Relaxed surfaces of CaPtCd2 (Cmcm)

Miller indices refer to the conventional cell with roughly a = 4.2 Å, b = 10.1 Å, c = 8.1 Å. A slab's termination, or an adsorbate's site, needn't be the most stable one. Unless it was free, the lattice is the bulk crystal's, which may come from another functional.

A (010) slab (6 Ca, 12 Cd and 6 Pt atoms), relaxed in r2SCAN:
24
Lattice="4.3216 0 0 0 8.1499 0 0 0 28.862" pbc="T T F"
Ca 0 6.112 7.568
Cd 2.161 0.487 8.259
Cd 2.161 3.588 8.259
Pt 0 2.037 9.114
Pt 2.161 6.112 9.476
Cd 0 4.513 10.475
Cd 0 7.712 10.475
Ca 2.161 2.037 11.242
Ca 2.161 6.112 12.546
Cd 0 0.428 13.353
Cd 0 3.647 13.353
Pt 2.161 2.037 14.169
Pt 0 6.112 14.693
Cd 2.161 4.503 15.509
Cd 2.161 7.722 15.509
Ca 0 2.037 16.316
Ca 0 6.112 17.62
Cd 2.161 0.438 18.387
Cd 2.161 3.637 18.387
Pt 0 2.037 19.386
Pt 2.161 6.112 19.748
Cd 0 4.562 20.603
Cd 0 7.663 20.603
Ca 2.161 2.037 21.294

A (112) slab (8 Ca, 16 Cd and 8 Pt atoms), relaxed in r2SCAN:
32
Lattice="5.4891 0 0 -2.0867 11.3819 0 0 0 24.9897" pbc="T T F"
Cd 3.194 1.584 7.632
Pt -0.323 10.641 7.817
Ca -0.605 4.495 8.089
Cd -0.443 7.92 8.116
Ca 2.354 9.872 8.34
Cd 2.132 6.461 8.351
Cd 0.439 1.467 8.865
Pt 2.094 3.766 8.87
Pt 3.347 7.892 10.392
Cd -0.474 10.179 10.469
Ca 3.17 1.792 10.89
Cd 3.313 5.136 11.004
Cd 0.464 3.74 11.188
Ca 0.568 7.069 11.273
Pt 0.387 0.988 11.686
Cd 2.198 10.028 11.786
Cd 3.291 7.479 13.204
Pt 1.7 5.137 13.304
Ca -0.568 10.437 13.717
Cd 1.623 2.385 13.802
Cd 4.263 0.989 13.986
Ca 4.406 4.333 14.1
Cd 0.474 7.328 14.521
Pt 2.142 9.615 14.597
Pt -0.007 2.358 16.12
Cd 1.648 4.658 16.124
Cd 3.357 11.045 16.639
Ca 3.135 7.635 16.65
Ca 2.692 1.629 16.901
Cd 0.443 9.587 16.874
Pt 0.323 6.866 17.173
Cd 4.382 4.541 17.357

A (001) slab (4 Ca, 8 Cd and 4 Pt atoms), relaxed in r2SCAN:
16
Lattice="4.3216 0 0 2.1608 5.0459 0 0 0 30.4275" pbc="T T F"
Cd 4.322 3.535 7.549
Ca 4.322 0.684 9.086
Pt 2.161 2.805 9.06
Cd 4.322 3.616 10.732
Cd 2.161 1.457 11.545
Pt 4.322 2.275 13.171
Ca 2.161 4.392 13.181
Cd 2.161 1.451 14.767
Cd 4.322 3.595 15.661
Ca 4.322 0.654 17.247
Pt 2.161 2.771 17.257
Cd 4.322 3.589 18.882
Cd 2.161 1.43 19.696
Ca 2.161 4.362 21.342
Pt 4.322 2.24 21.367
Cd 2.161 1.51 22.878

A (130) slab (8 Ca, 16 Cd and 8 Pt atoms), relaxed in r2SCAN:
32
Lattice="8.1499 0 0 0 8.2147 0 0 0 24.6762" pbc="T T F"
Pt 6.112 6.823 7.791
Ca 6.112 3.983 7.922
Cd 4.501 0.837 8.137
Cd 7.724 0.837 8.137
Cd 0.547 6.111 8.399
Cd 3.527 6.111 8.399
Ca 2.037 3.051 8.907
Pt 2.037 0.108 9.193
Pt 6.112 2.084 10.079
Ca 6.112 7.246 10.524
Cd 4.5 4.248 10.837
Cd 7.725 4.248 10.837
Cd 0.423 1.198 11.201
Cd 3.652 1.198 11.201
Ca 2.037 6.466 11.548
Pt 2.037 3.433 11.84
Pt 6.112 5.403 12.836
Ca 6.112 2.371 13.128
Cd 4.498 7.638 13.476
Cd 7.727 7.638 13.476
Cd 0.425 4.589 13.839
Cd 3.65 4.589 13.839
Ca 2.037 1.59 14.152
Pt 2.037 6.752 14.597
Pt 6.112 0.514 15.484
Ca 6.112 5.786 15.769
Cd 4.622 2.726 16.277
Cd 7.602 2.726 16.277
Cd 0.426 7.999 16.539
Cd 3.649 7.999 16.539
Ca 2.037 4.853 16.754
Pt 2.037 2.013 16.885
